Relaxed structures: amorphous SiO2/HfO2 with an oxide layer of 75% Dy and 25% Ga

Each slab has the added oxide between SiO2 below and HfO2 above. Learned potentials melted, quenched and relaxed it. DFT then relaxed only its middle, for up to 12 steps.

A slab (Dy6Ga2Hf24O108Si24), relaxed in r2SCAN:
164
Lattice="10.5 0 0 0 10.5 0 0 0 29" pbc="T T F"
O 4.412 6.795 5.178
O 7.144 5.593 5.279
O 6.762 8.245 5.317
O 9.366 8.758 5.326
O 7.743 0.365 5.512
O 1.712 7.989 5.508
O 1.966 5.513 5.714
Si 6.051 6.814 5.693
O 9.973 4.476 5.76
Si 2.872 6.86 5.898
Si 7.913 9.271 5.906
O 7.751 3.126 6.057
Si 8.308 4.665 6.083
Si 0.274 8.526 6.146
O 5.55 1.588 6.187
Si 7.18 1.645 6.387
Si 0.908 4.649 6.62
O 0.64 10.018 6.637
O 3.124 0.401 6.738
O 1.903 3.441 7.143
Si 4.538 0.977 7.305
O 5.881 6.712 7.305
O 10.245 7.582 7.345
O 8.402 5.485 7.48
O 3.268 7.054 7.476
Si 1.796 0.036 7.608
O 7.734 9.245 7.555
O 4.245 4.676 7.68
O 7.498 1.3 7.965
O 0.429 5.288 8.052
Si 4.544 6.226 8.063
Si 9.655 6.299 8.13
Si 3.195 3.532 8.154
O 5.365 10.351 8.156
O 4.045 2.17 8.263
O 1.057 1.199 8.502
Si 6.973 10.341 8.514
O 2.264 9.379 8.653
O 2.914 4.109 9.625
O 4.681 6.531 9.641
O 9.315 6.678 9.639
O 7.394 10.121 10.014
Si 0.901 1.324 10.204
Si 2.018 9.146 10.236
O 0.978 2.895 10.533
O 0.989 5.611 10.611
O 0.646 8.323 10.67
O 1.989 0.192 10.774
Si 1.855 4.242 10.822
Si 10.461 6.82 10.799
Si 4.532 7.423 10.976
O 3.167 8.301 10.959
O 5.697 8.51 11.053
O 10.162 0.967 11.248
Si 6.631 9.777 11.398
O 6.875 3.167 11.812
O 5.779 0.586 11.856
O 9.62 6.681 12.149
O 2.421 4.355 12.272
O 4.513 6.472 12.278
Dy 8.405 4.603 12.392
Si 5.89 2.13 12.525
O 7.647 9.412 12.541
O 4.287 2.373 12.652
Si 10.315 1.384 12.88
O 9.882 3.004 13.08
Dy 9.7 8.637 13.316
O 1.33 1.236 13.423
O 6.811 5.618 13.38
Si 5.208 5.919 13.631
O 9.303 0.42 13.692
Dy 3.512 0.548 13.783
Ga 3.061 3.591 13.767
O 6.491 1.855 14.064
O 4.545 4.61 14.312
O 9.234 5.032 14.449
Hf 7.296 10.436 14.474
Si 10.235 3.748 14.629
O 5.308 9.949 14.629
O 8.211 8.23 14.692
O 1.37 3.89 14.759
O 5.432 6.994 14.802
O 0.622 8.611 14.854
O 3.473 2.273 15.098
Hf 7.463 6.415 15.277
O 2.408 10.345 15.639
O 9.917 2.629 15.709
Dy 1.439 1.878 16.029
Dy 5.617 3.108 16
Si 1.619 8.963 16.04
O 7.589 0.382 16.305
O 2.732 7.794 16.279
Dy 4.897 8.631 16.322
O 7.117 4.692 16.38
O 6.838 7.617 16.712
O 0.963 9.154 17.593
O 4.268 3.179 17.722
O 6.777 2.534 18.021
O 1.465 2.775 18.007
O 3.906 6.043 18.078
O 3.692 9.274 18.087
O 1.36 5.882 18.166
O 6.217 9.593 18.154
Hf 7.654 0.643 18.302
Ga 7.542 4.289 18.399
Hf 2.576 7.623 18.434
Hf 2.744 4.332 18.483
O 9.278 6.962 18.515
Hf 7.528 7.857 18.539
O 9.582 1.187 18.557
O 6.769 5.959 18.624
O 9.297 4.158 19.1
O 8.67 9.473 19.159
Hf 0.107 9.664 19.434
Hf 0.171 2.527 19.533
Hf 5.17 2.528 19.613
Hf 10.459 5.88 19.566
Hf 4.856 9.649 19.699
O 4.021 0.937 19.752
Hf 5.125 6.013 19.752
O 3.94 4.256 20.047
O 3.852 7.704 20.025
O 1.055 7.855 19.983
O 1.093 0.76 20.118
O 6.573 0.86 20.083
O 6.501 4.133 20.145
O 1.266 4.245 20.12
O 6.381 7.854 20.184
O 0.032 2.533 21.756
O 5.278 2.534 21.78
O 0.031 6.032 21.756
O 5.277 6.033 21.779
O 0.031 9.532 21.756
O 5.277 9.533 21.78
O 2.56 2.526 21.965
O 7.805 2.535 21.964
O 2.559 6.028 21.963
O 7.804 6.033 21.964
O 2.56 9.529 21.966
O 7.802 9.534 21.966
Hf 1.446 0.778 22.244
Hf 1.446 4.277 22.241
Hf 1.445 7.779 22.241
Hf 6.69 0.784 22.261
Hf 6.69 4.283 22.262
Hf 6.69 7.782 22.262
Hf 9.282 2.532 23.344
Hf 9.282 6.031 23.344
Hf 9.281 9.532 23.344
Hf 4.025 2.527 23.363
Hf 4.024 6.027 23.361
Hf 4.026 9.527 23.363
O 0.073 0.782 23.712
O 5.32 0.781 23.736
O 0.076 4.279 23.712
O 5.321 4.281 23.737
O 0.075 7.783 23.711
O 5.321 7.779 23.736
O 2.877 0.777 23.784
O 8.134 0.785 23.779
O 2.878 4.277 23.779
O 8.136 4.284 23.78
O 2.877 7.777 23.779
O 8.136 7.782 23.778

A slab (Dy6Ga2Hf24O108Si24), relaxed in r2SCAN:
164
Lattice="10.5 0 0 0 10.5 0 0 0 29" pbc="T T F"
O 4.008 6.889 5.218
O 1.86 5.415 5.344
O 0.987 2.714 5.356
O 1.375 8.033 5.402
O 0.278 0.039 5.549
O 5.607 4.732 5.588
O 6.736 7.254 5.603
Si 2.464 6.873 5.815
O 9.162 8.438 5.756
O 5.872 1.86 5.939
Si 5.41 6.345 5.912
Si 0.933 4.253 5.978
O 9.908 4.815 6.083
Si 0.179 8.973 6.055
Si 1.073 1.298 6.208
O 6.916 9.828 6.202
O 2.594 0.757 6.429
Si 6.163 3.413 6.406
O 7.766 3.491 6.424
Si 7.649 8.38 6.394
Si 6.219 0.589 6.936
Si 8.824 4.387 7.224
O 2.664 7.051 7.435
O 1.383 4.031 7.507
O 5.21 6.527 7.511
O 4.829 0.07 7.632
O 0.527 1.597 7.738
O 0.377 8.959 7.653
Si 3.307 0.58 7.884
O 5.564 3.476 7.906
O 8.032 5.595 7.904
O 7.292 1.156 8.048
O 7.77 8.082 8.004
Si 3.836 6.4 8.362
O 3.392 2.081 8.506
Si 0.557 3.048 8.486
O 9.531 3.603 8.464
O 3.46 4.846 8.485
Si 4.21 3.451 8.77
O 2.446 10.055 8.846
Si 7.918 6.802 8.955
Si 1.074 9.265 9.06
Si 7.413 1.085 9.658
O 9.303 6.903 9.761
O 4.135 7.132 9.763
O 0.1 10.29 9.828
O 6.715 6.616 9.975
O 1.138 7.964 10.04
O 0.602 2.784 10.135
O 8.418 2.242 10.212
O 8.056 10.179 10.184
O 5.982 1.311 10.346
O 4.546 3.525 10.371
Si 5.391 7.007 10.832
Si 10.354 7.378 10.875
Si 9.471 10.059 10.935
Si 9.764 2.357 11.062
O 2.555 4.922 11.263
Si 4.07 4.503 11.584
O 9.675 8.659 11.725
O 5.088 5.711 11.766
O 5.632 8.214 11.806
O 9.785 0.877 11.883
O 0.121 6.225 11.916
Si 5.789 1.371 11.969
O 4.163 1.277 12.247
O 9.824 3.305 12.349
Hf 1.003 4.501 12.378
O 6.678 0.198 12.601
O 6.36 2.669 12.766
O 1.79 2.43 13
O 3.988 3.788 13.076
Si 3.378 2.264 13.263
O 1.187 10.152 13.636
Dy 6.133 9.06 13.665
O 2.021 7.859 13.836
Dy 0.015 1.454 14.005
O 1.301 4.93 14.179
O 4.049 9.64 14.186
Si 2.466 9.355 14.276
Ga 6.826 2.175 14.449
O 8.514 1.659 14.83
O 3.764 2.012 14.824
Ga 2.244 6.327 14.825
Dy 10.318 8.526 14.88
O 8.103 8.839 14.949
O 3.934 5.843 15.187
O 6.271 0.432 15.347
O 6.243 3.439 15.68
Hf 4.2 3.991 15.713
O 10.102 0.002 15.821
O 2.218 9.686 15.888
O 0.98 6.995 16.008
Hf 8.06 0.02 16.198
Dy 4.258 0.244 16.24
O 2.437 3.606 16.532
O 4.8 8.773 17.401
O 4.961 2.064 17.511
O 4.943 4.861 17.531
O 7.512 5.22 17.631
O 10.067 8.523 17.56
Dy 0.973 10.319 17.633
O 7.904 1.618 17.683
O 0.282 1.96 17.84
Hf 6.599 3.382 17.787
O 10.28 5.197 17.784
Dy 6.335 7.15 17.766
O 7.565 9.225 17.846
Hf 0.898 6.988 17.978
Hf 1.233 3.751 18.053
O 3.023 0.351 18.297
O 2.289 5.645 18.489
O 2.036 8.491 18.721
Hf 3.907 8.949 19.134
Hf 9.253 1.931 19.195
Hf 8.841 5.274 19.221
Hf 8.915 8.666 19.224
Hf 4.071 1.759 19.265
O 2.731 3.294 19.347
Hf 3.968 5.067 19.278
O 7.901 3.468 19.414
O 7.718 7.037 19.426
O 4.838 7.006 19.545
O 9.982 10.491 19.592
O 5.293 3.476 19.724
O 10.246 7.011 19.732
O 5.07 0.024 19.819
O 10.385 3.583 19.789
O 3.886 1.757 21.398
O 9.136 1.76 21.387
O 3.886 5.256 21.399
O 9.14 5.262 21.384
O 3.882 8.764 21.399
O 9.136 8.771 21.384
O 1.168 1.761 21.59
O 6.414 1.758 21.593
O 1.168 5.258 21.586
O 6.414 5.261 21.585
O 1.165 8.763 21.592
O 6.412 8.761 21.586
Hf 0.051 0.013 21.872
Hf 5.297 0.01 21.882
Hf 0.053 3.509 21.869
Hf 5.3 3.509 21.879
Hf 0.055 7.01 21.868
Hf 5.299 7.01 21.879
Hf 2.637 1.758 22.985
Hf 7.891 1.759 22.975
Hf 2.636 5.256 22.983
Hf 7.89 5.261 22.969
Hf 2.635 8.76 22.985
Hf 7.889 8.761 22.971
O 9.185 0.013 23.348
O 9.184 3.512 23.34
O 9.187 7.013 23.337
O 1.49 0.011 23.406
O 3.933 0.009 23.36
O 6.743 0.008 23.404
O 1.489 3.51 23.406
O 3.934 3.506 23.355
O 6.744 3.514 23.4
O 1.492 7.007 23.4
O 3.934 7.008 23.355
O 6.745 7.012 23.399

A slab (Dy6Ga2Hf24O108Si24), relaxed in r2SCAN:
164
Lattice="10.5 0 0 0 10.5 0 0 0 29" pbc="T T F"
O 7.545 0.778 5.272
O 10.329 0.141 5.388
O 1.851 8.677 5.5
O 4.796 1.503 5.616
O 2.401 5.958 5.718
O 2.276 0.732 5.766
O 6.737 3.185 5.784
Si 8.825 0.057 6.001
Si 6.364 1.635 6.029
O 4.416 7.71 6.001
O 8.548 8.969 5.996
Si 1.202 10.078 6.093
O 6.147 5.694 6.196
Si 2.773 7.508 6.154
O 2.776 3.269 6.276
Si 3.366 1.736 6.383
O 0.393 4.509 6.732
Si 2.027 4.667 6.686
Si 6.69 4.343 6.897
O 9.346 6.672 6.937
Si 5.548 6.995 6.958
Si 8.456 7.984 7.261
O 8.212 4.478 7.439
O 8.913 0.657 7.533
Si 9.656 5.201 7.548
O 6.854 7.806 7.47
O 6.475 1.238 7.612
O 0.888 9.844 7.684
O 2.497 7.604 7.753
O 3.584 1.217 7.899
O 5.593 3.934 8.039
O 2.55 5.073 8.174
O 4.798 6.534 8.318
Si 7.773 1.135 8.595
O 9.142 8.653 8.566
Si 3.217 6.475 8.664
Si 0.05 9.358 8.986
O 10.115 5.268 9.095
O 8.453 2.569 9.284
Si 3.746 1.065 9.483
Si 5.269 3.764 9.61
O 7.364 0.031 9.671
O 0.5 2.704 9.672
Si 9.678 3.64 9.78
O 10.338 0.171 9.933
O 4.391 2.472 9.916
O 0.782 8.325 9.944
O 4.718 10.328 9.931
O 2.336 0.884 10.228
O 2.789 6.801 10.194
O 4.454 5.002 10.329
Si 0.811 1.333 10.519
O 6.497 3.931 10.712
Si 6.132 10.481 10.735
Si 1.624 7.523 11.015
O 9.635 4.189 11.325
O 6.169 1.317 11.556
Si 5.532 4.98 11.587
O 1.788 4.217 11.825
O 0.539 6.538 11.813
O 6.492 9.305 11.855
O 0.605 1.597 12.116
Si 0.381 4.913 12.092
O 6.284 6.233 12.13
O 2.273 8.458 12.159
O 8.801 0.249 12.481
O 4.779 4.133 12.795
Ga 3.029 3.514 12.868
Si 7.623 9.821 12.988
O 3.561 1.782 13.109
Dy 6.078 2.188 13.403
O 8.182 8.402 13.492
Hf 9.829 1.45 13.641
O 8.244 2.631 13.746
O 10.455 4.971 13.677
Si 2.842 8.387 13.688
Dy 6.066 7.507 13.774
O 3.873 7.204 13.931
O 3.684 9.775 14.014
O 6.752 0.04 14.184
Dy 9.697 7.045 14.199
Si 3.472 0.844 14.433
O 1.439 8.39 14.603
O 2.558 4.04 14.651
O 6.301 3.814 14.99
O 7.733 6.266 15.018
O 9.924 0.07 15.136
O 2.045 0.931 15.175
O 4.757 1.418 15.302
O 10.131 2.824 15.465
Hf 0.822 4.362 15.54
Hf 8.075 3.495 15.644
Ga 1.106 9.913 15.597
Dy 4.428 4.075 15.807
O 6.346 8.423 15.889
O 10.422 6.108 16.024
Hf 6.224 10.438 16.294
O 7.63 1.822 16.558
O 5.13 5.899 16.812
Hf 6.939 6.747 16.815
O 8.106 4.712 17.346
Dy 9.469 0.644 17.379
O 0.794 9.758 17.384
O 4.692 10.044 17.422
O 0.923 4.312 17.557
O 7.693 9.954 17.638
O 4.072 3.885 17.831
O 8.512 7.311 18.019
Hf 9.95 5.851 18.055
O 3.328 7.444 18.743
O 9.804 2.218 18.81
Hf 4.407 5.784 18.779
O 6.027 7.509 18.775
O 0.638 7.086 18.891
O 5.983 2.037 19.082
Hf 4.448 9.047 19.102
O 2.436 2.01 19.249
Dy 7.714 3.286 19.151
Hf 1.012 8.924 19.217
Hf 0.957 3.264 19.315
Hf 7.727 8.771 19.27
Hf 4.255 2.796 19.467
O 9.637 9.728 19.609
O 5.925 4.747 19.733
O 9.724 4.731 19.729
O 2.82 4.695 19.804
O 2.699 9.873 19.78
O 6.179 9.886 19.852
O 0.904 3.488 21.407
O 4.405 3.488 21.404
O 7.908 3.49 21.402
O 0.897 8.739 21.399
O 4.406 8.738 21.399
O 7.916 8.74 21.399
O 0.904 0.767 21.594
O 4.406 0.763 21.595
O 7.907 0.766 21.591
O 0.903 6.014 21.596
O 4.404 6.013 21.596
O 7.905 6.016 21.591
Hf 2.652 4.899 21.889
Hf 6.155 4.9 21.886
Hf 9.653 4.897 21.887
Hf 9.655 10.147 21.885
Hf 2.653 10.152 21.883
Hf 6.158 10.151 21.881
Hf 0.904 2.232 22.989
Hf 4.406 2.235 22.986
Hf 7.907 2.233 22.985
Hf 0.902 7.486 22.984
Hf 4.405 7.485 22.983
Hf 7.907 7.485 22.982
O 2.655 1.087 23.41
O 6.156 1.086 23.409
O 9.655 1.082 23.412
O 2.655 3.528 23.362
O 6.157 3.527 23.357
O 9.651 3.525 23.361
O 2.653 6.339 23.411
O 6.155 6.338 23.41
O 9.652 6.334 23.412
O 2.651 8.779 23.351
O 6.158 8.778 23.351
O 9.656 8.777 23.362

A slab (Dy6Ga2Hf24O108Si24), relaxed in r2SCAN:
164
Lattice="10.5 0 0 0 10.5 0 0 0 29" pbc="T T F"
O 6.318 6.711 5.229
O 3.939 5.173 5.252
O 8.316 8.392 5.407
O 9.181 1.003 5.549
O 1.421 1.264 5.483
O 1.202 4.577 5.547
O 3.978 0.631 5.684
O 8.992 4.563 5.745
O 5.67 9.144 5.715
O 0.269 9.429 5.683
O 10.44 6.802 5.755
O 6.534 1.057 5.908
Si 5.37 5.598 5.92
Si 6.825 8.054 5.99
Si 0.126 0.5 6.066
O 6.305 4.277 6.077
Si 2.709 4.539 6.139
Si 9.786 8.22 6.114
Si 10.389 5.257 6.228
Si 5.329 0.082 6.358
Si 2.78 1.459 6.352
O 3.137 3.019 6.437
Si 7.97 1.132 6.63
Si 7.769 4.099 6.735
O 8.038 2.604 7.265
O 4.993 6.322 7.321
O 2.613 5.385 7.524
O 7.034 8.044 7.619
O 0.086 0.824 7.679
O 9.595 8.329 7.729
O 8.042 10.459 7.742
O 2.591 0.856 7.853
O 10.423 5.112 7.862
O 5.168 0.045 7.981
O 7.86 4.992 8.085
Si 8.206 8.943 8.308
Si 3.793 6.082 8.364
Si 1.27 0.757 8.78
Si 9.235 4.966 8.954
O 4.256 4.755 9.303
O 3.551 7.364 9.294
Si 5.155 0.479 9.53
O 4.599 2.051 9.479
O 1.348 9.914 9.627
O 1.007 1.993 9.759
O 9.526 3.637 9.781
O 8.09 8.841 9.88
Si 3.993 3.394 10.055
O 8.973 6.066 10.103
O 4.267 9.832 10.243
O 6.539 0.631 10.319
Si 10.166 2.434 10.571
Si 3.862 8.295 10.642
O 9.01 1.324 10.666
Si 1.168 9.366 11.141
O 10.33 8.518 11.181
O 3.107 3.263 11.294
Si 8.742 8.698 11.357
Si 7.656 0.873 11.487
O 2.458 8.455 11.451
O 6.687 5.639 11.559
Si 8.287 5.916 11.609
O 4.973 7.621 11.555
O 0.249 2.674 12.079
O 0.941 0.059 12.201
O 8.329 7.43 12.206
O 8.178 9.974 12.168
O 9.09 4.916 12.514
Si 5.59 6.417 12.531
O 7.146 1.771 12.688
O 4.474 5.348 12.889
Si 0.645 1.373 13.069
Dy 3.216 3.784 13.432
O 2.01 1.813 13.776
O 6.222 7.045 13.867
O 9.92 1.476 14.122
Dy 10.028 3.892 14.067
O 1.555 4.881 14.133
Dy 7.647 1.389 14.756
O 8.055 3.596 15.141
Ga 7.001 7.96 15.206
O 6.922 9.82 15.297
O 3.519 9.905 15.64
O 3.301 3.415 15.659
Dy 2.247 1.267 15.895
O 8.299 6.751 15.889
O 3.329 6.719 16.024
O 0.716 6.845 15.958
O 5.859 1.525 16.116
Ga 7.628 5.03 16.133
Hf 1.98 5.08 16.093
O 0.432 3.671 16.181
O 0.828 9.949 16.199
Hf 2.191 8.389 16.304
O 5.76 8.073 16.613
Hf 5.317 10.156 16.686
O 6.029 5.14 17.078
Dy 4.87 3.132 17.346
Hf 9.88 6.797 17.474
O 8.836 4.895 17.633
O 3.669 1.264 17.668
O 8.979 1.44 17.693
O 1.014 1.559 17.724
Hf 4.722 6.719 17.665
O 8.915 8.655 17.675
O 3.466 4.93 17.782
O 3.581 8.582 17.845
Hf 10.342 10.263 17.95
Hf 10.301 3.265 18.066
O 0.994 8.153 18.129
O 0.87 5.321 18.164
O 6.583 10.242 18.53
O 6.528 2.958 18.822
O 6.315 7.001 19.043
Hf 7.684 1.437 19.245
Hf 2.513 1.456 19.301
Dy 7.385 4.979 19.347
Hf 7.669 8.52 19.261
O 1.232 10.304 19.42
O 1.271 3.175 19.49
Hf 2.413 4.832 19.461
Hf 2.462 8.672 19.505
O 8.971 6.834 19.602
O 3.769 3.22 19.714
O 8.984 3.175 19.729
O 3.42 6.732 19.7
O 8.959 10.214 19.749
O 3.69 10.25 19.839
O 0.336 1.478 21.341
O 5.586 1.479 21.343
O 0.336 4.987 21.338
O 5.586 4.984 21.342
O 0.338 8.485 21.34
O 5.587 8.485 21.342
O 3.059 1.488 21.536
O 8.308 1.489 21.536
O 3.059 4.987 21.537
O 8.307 4.988 21.535
O 3.059 8.487 21.535
O 8.31 8.486 21.536
Hf 4.173 3.238 21.829
Hf 9.422 3.239 21.825
Hf 4.174 6.739 21.826
Hf 9.424 6.737 21.823
Hf 4.174 10.237 21.825
Hf 9.424 10.238 21.823
Hf 1.588 1.485 22.925
Hf 6.839 1.485 22.927
Hf 1.587 4.987 22.925
Hf 6.839 4.987 22.927
Hf 1.588 8.486 22.925
Hf 6.84 8.486 22.926
O 0.296 3.239 23.294
O 5.545 3.236 23.3
O 0.295 6.739 23.297
O 5.545 6.74 23.298
O 0.295 10.237 23.297
O 2.736 10.237 23.349
O 5.546 10.238 23.298
O 7.987 10.236 23.349
O 2.736 3.236 23.353
O 7.987 3.238 23.352
O 2.736 6.736 23.35
O 7.987 6.735 23.351

A slab (Dy6Ga2Hf24O108Si24), relaxed in r2SCAN:
164
Lattice="10.5 0 0 0 10.5 0 0 0 29" pbc="T T F"
O 1.486 5.811 5.103
O 1.448 0.438 5.396
O 2.027 2.975 5.359
O 0.643 8.482 5.459
O 9.312 0.175 5.777
O 3.98 1.221 5.774
Si 1.259 4.335 5.816
O 6.756 0.891 5.939
O 10.128 4.132 5.856
Si 1.515 7.2 6.012
O 5.111 9.277 6.02
Si 0.287 9.986 6.019
Si 2.407 1.551 6.092
O 3.102 7.544 6.226
Si 5.26 0.381 6.345
Si 8.188 0.898 6.752
Si 4.492 8.036 6.904
O 7.865 5.227 7.032
O 8.543 2.497 7.078
Si 9.067 4.085 7.111
O 5.612 6.841 7.099
O 1.867 4.511 7.319
O 0.76 6.857 7.418
O 0.387 9.993 7.642
O 2.063 1.444 7.723
O 5.217 0.581 7.945
Si 6.961 6.324 7.898
O 8.077 10.421 8.097
Si 0.943 5.465 8.239
O 7.754 7.709 8.331
O 10.018 4.666 8.362
O 4.125 8.691 8.36
Si 0.948 0.635 8.643
Si 7.759 9.159 9.028
Si 4.861 9.972 9.053
O 10.408 1.69 9.237
O 6.485 5.534 9.209
O 6.275 9.397 9.65
O 1.59 5.719 9.706
O 1.657 10.264 9.82
O 8.857 9.121 10.181
Dy 9.468 3.198 10.441
O 4.168 10.287 10.474
Si 6.908 5.733 10.781
O 8.228 6.687 10.785
Si 2.649 0.02 11.056
O 7.555 4.329 11.271
Si 1.669 5.168 11.269
O 2.542 1.577 11.423
O 2.946 4.135 11.373
Si 8.769 8.076 11.416
O 0.247 4.483 11.532
O 5.673 6.434 11.57
O 10.118 7.815 12.201
Si 3.127 2.803 12.287
O 2.502 9.534 12.32
O 9.509 10.443 12.344
O 9.127 2.492 12.403
O 2.027 6.282 12.439
O 7.511 8.515 12.435
Dy 5.005 8.162 12.49
O 4.634 2.466 12.774
O 6.998 1.052 12.915
Si 8.65 1.086 13.038
Dy 8.434 4.438 13.375
Dy 0.464 9.324 13.363
O 2.048 2.924 13.499
Si 5.971 2.103 13.688
O 7.775 6.364 13.962
Si 2.258 6.515 14.046
Si 7.646 7.936 13.991
O 6.77 3.399 14.13
O 3.655 7.359 14.202
O 6.135 8.402 14.447
O 9.157 1.07 14.592
Si 1.414 3.761 14.709
O 10.39 4.386 14.671
O 1.057 7.409 14.739
O 8.866 8.631 14.813
O 2.36 5.099 14.871
O 5.462 1.218 14.959
O 1.262 2.657 15.91
Dy 4.717 8.18 16.074
O 0.435 9.871 16.092
Hf 10.166 7.926 16.224
Hf 10.101 1.35 16.268
Si 4.781 1.155 16.418
O 3.998 10.18 16.406
Ga 9.842 4.588 16.526
O 8.867 3.019 16.587
O 9.038 6.236 16.588
O 3.925 2.498 16.694
O 5.996 0.991 17.608
O 6.326 8.136 17.725
O 0.741 4.46 17.754
O 0.984 7.682 17.832
O 8.747 0.903 17.927
O 0.84 1.277 17.909
O 6.347 4.654 17.92
Dy 2.146 9.803 17.92
Hf 2.363 2.877 18.02
O 3.562 7.811 17.951
O 8.927 8.382 17.956
O 3.282 4.806 18.177
Hf 7.572 2.971 18.284
Hf 7.557 6.339 18.337
Hf 7.495 9.834 18.396
O 3.21 1.069 18.529
O 8.716 4.634 18.533
Ga 2.319 6.387 18.609
Hf 4.869 4.609 19.508
Hf 4.789 1.104 19.646
Hf 10.199 1.071 19.609
O 6.049 2.766 19.622
Hf 10.217 8.038 19.61
Hf 4.83 8.102 19.607
O 0.728 9.785 19.635
Hf 10.365 4.475 19.671
O 6.042 6.397 19.71
O 6.041 9.871 19.728
O 0.909 2.806 19.83
O 0.851 6.26 19.856
O 8.783 2.667 19.972
O 3.591 2.972 20.005
O 8.702 6.629 20.002
O 8.702 9.868 20.048
O 3.557 6.41 20.109
O 3.553 9.672 20.064
O 4.68 1.094 21.715
O 9.927 1.104 21.703
O 4.684 4.597 21.712
O 9.928 4.601 21.706
O 4.684 8.089 21.718
O 9.931 8.098 21.707
O 2.153 1.089 21.899
O 7.399 1.104 21.907
O 2.153 4.589 21.901
O 7.401 4.606 21.912
O 2.157 8.088 21.906
O 7.402 8.101 21.91
Hf 3.269 2.841 22.192
Hf 8.515 2.853 22.191
Hf 3.271 6.337 22.196
Hf 8.517 6.353 22.196
Hf 3.27 9.84 22.197
Hf 8.514 9.853 22.19
Hf 0.679 1.092 23.287
Hf 5.931 1.099 23.3
Hf 0.681 4.589 23.29
Hf 5.93 4.599 23.302
Hf 0.682 8.09 23.291
Hf 5.932 8.097 23.305
O 1.829 2.838 23.713
O 4.637 2.849 23.669
O 9.887 2.849 23.663
O 7.079 2.85 23.722
O 1.826 6.337 23.715
O 4.634 6.341 23.677
O 9.885 6.347 23.669
O 7.079 6.353 23.728
O 1.825 9.839 23.714
O 4.633 9.846 23.676
O 7.076 9.85 23.719
O 9.884 9.853 23.661

A slab (Dy6Ga2Hf24O108Si24), relaxed in r2SCAN:
164
Lattice="10.5 0 0 0 10.5 0 0 0 29" pbc="T T F"
O 3.78 10.468 5.319
O 1.109 0.936 5.397
O 9.047 0.356 5.608
O 6.567 9.819 5.578
O 8.426 7.992 5.736
Si 2.573 0.771 6.078
Si 8.095 9.594 6.11
Si 10.237 1.318 6.232
O 10.096 2.97 6.243
O 6.473 6.124 6.234
Si 5.128 10.182 6.243
O 3.135 2.263 6.417
O 8.878 5.301 6.482
Si 7.968 6.648 6.592
O 5.051 3.951 6.762
O 5.435 1.147 6.925
O 4.681 8.892 7.128
Si 4.541 2.48 7.213
Si 9.962 4.317 7.205
Si 5.628 5.337 7.385
O 0.673 5.413 7.484
O 2.347 10.496 7.514
O 8.275 9.634 7.722
O 10.433 0.871 7.787
O 2.32 7.533 7.903
O 4.578 6.407 7.993
Si 3.906 7.888 8.142
O 7.896 7.128 8.161
Si 0.96 6.769 8.378
O 10.276 7.886 8.366
Si 1.273 0.52 8.618
O 6.603 4.826 8.584
O 9.624 3.639 8.652
Si 8.754 8.41 8.674
O 4.354 2.448 8.819
O 1.835 1.886 9.328
O 2.709 4.406 9.626
O 4.131 8.384 9.695
Si 3.086 2.829 9.765
O 1.059 9.924 9.767
O 1.107 6.443 9.938
Si 6.905 4.478 10.147
Si 9.546 3.874 10.217
O 8.396 8.425 10.233
O 8.428 4.995 10.516
O 6.961 2.902 10.576
Si 1.743 5.187 10.694
O 9.341 2.441 10.88
O 0.473 4.17 10.95
O 8.44 0.268 10.996
O 5.838 5.321 11.017
Si 3.945 8.507 11.292
O 3.27 2.675 11.367
Si 1.13 9.705 11.381
Si 7.841 1.727 11.491
Si 8.697 9.29 11.571
O 2.33 8.59 11.665
O 10.285 8.979 11.914
O 4.551 9.871 11.887
O 1.368 0.563 12.145
O 6.438 1.122 12.141
O 2.241 5.553 12.124
O 4.374 7.171 12.17
Dy 0.499 2.405 12.517
Si 5.284 5.752 12.465
Si 5.255 0.454 12.923
Si 3.603 3.037 12.938
O 7.906 8.914 12.916
O 8.606 1.906 13.001
O 4.477 4.42 13.078
O 4.322 1.681 13.467
O 6.281 6.141 13.628
Dy 2.151 7.149 13.589
O 2.219 3.125 13.777
O 9.533 4.085 14.014
O 5.568 10.098 14.274
Si 8.966 2.58 14.41
O 10.397 1.752 14.74
O 1.791 9.038 14.683
Hf 7.34 8.984 14.848
O 0.825 6.215 15.01
O 3.433 7.05 15.428
O 7.823 2.549 15.47
Hf 9.427 5.553 15.473
O 8.566 7.468 15.65
Dy 5.568 5.981 15.692
Dy 3.904 9.258 15.677
O 5.856 8.065 15.831
Dy 0.369 10.181 15.752
O 8.435 10.223 15.887
Dy 1.486 2.905 15.978
O 7.61 5.025 16.326
O 2.227 0.768 16.436
O 2.846 4.627 16.423
O 10.088 4.043 16.675
Hf 1.903 6.525 16.758
Hf 8.21 3.297 17.286
O 10.308 6.475 17.344
O 7.048 1.639 17.649
Ga 8.678 7.599 17.587
O 9.716 1.725 17.732
O 9.958 9.206 17.697
O 4.478 9.786 17.688
O 5.057 5.413 17.801
O 1.964 8.278 17.791
O 4.33 2.279 17.959
Hf 8.361 0.137 18.104
Ga 3.301 0.708 18.079
O 7.336 8.809 18.132
O 1.809 2.91 18.279
Hf 3.464 4.146 18.306
O 1.939 5.589 18.695
O 8.115 6.254 18.81
O 7.156 3.724 19.056
O 1.842 0.373 19.187
Hf 0.002 5.621 19.219
Hf 0.791 9.113 19.237
Hf 0.451 1.965 19.334
Hf 5.925 2.042 19.316
Hf 5.698 9.247 19.287
Hf 6.285 5.589 19.38
O 7.068 0.301 19.672
O 9.856 0.208 19.804
O 9.982 3.771 19.795
O 5.161 7.36 19.79
O 4.566 0.441 19.885
O 4.733 3.931 19.912
O 10.23 7.462 19.883
O 0.683 2.103 21.48
O 5.936 2.103 21.486
O 0.686 5.599 21.478
O 5.935 5.604 21.486
O 0.685 9.1 21.48
O 5.938 9.1 21.484
O 3.41 2.106 21.682
O 8.656 2.104 21.674
O 3.408 5.606 21.68
O 8.658 5.607 21.673
O 3.408 9.107 21.682
O 8.66 9.104 21.674
Hf 4.524 0.356 21.973
Hf 9.773 0.356 21.962
Hf 4.524 3.857 21.971
Hf 9.772 3.855 21.96
Hf 4.522 7.358 21.972
Hf 9.774 7.355 21.961
Hf 1.937 2.104 23.066
Hf 7.19 2.103 23.068
Hf 1.936 5.603 23.066
Hf 7.191 5.605 23.067
Hf 1.935 9.104 23.068
Hf 7.192 9.101 23.068
O 0.644 0.354 23.435
O 5.898 0.354 23.443
O 0.643 3.855 23.434
O 5.896 3.857 23.443
O 0.642 7.355 23.435
O 5.896 7.359 23.442
O 3.083 0.355 23.497
O 8.339 0.353 23.489
O 3.084 3.855 23.494
O 8.337 3.855 23.486
O 3.082 7.355 23.495
O 8.339 7.353 23.491
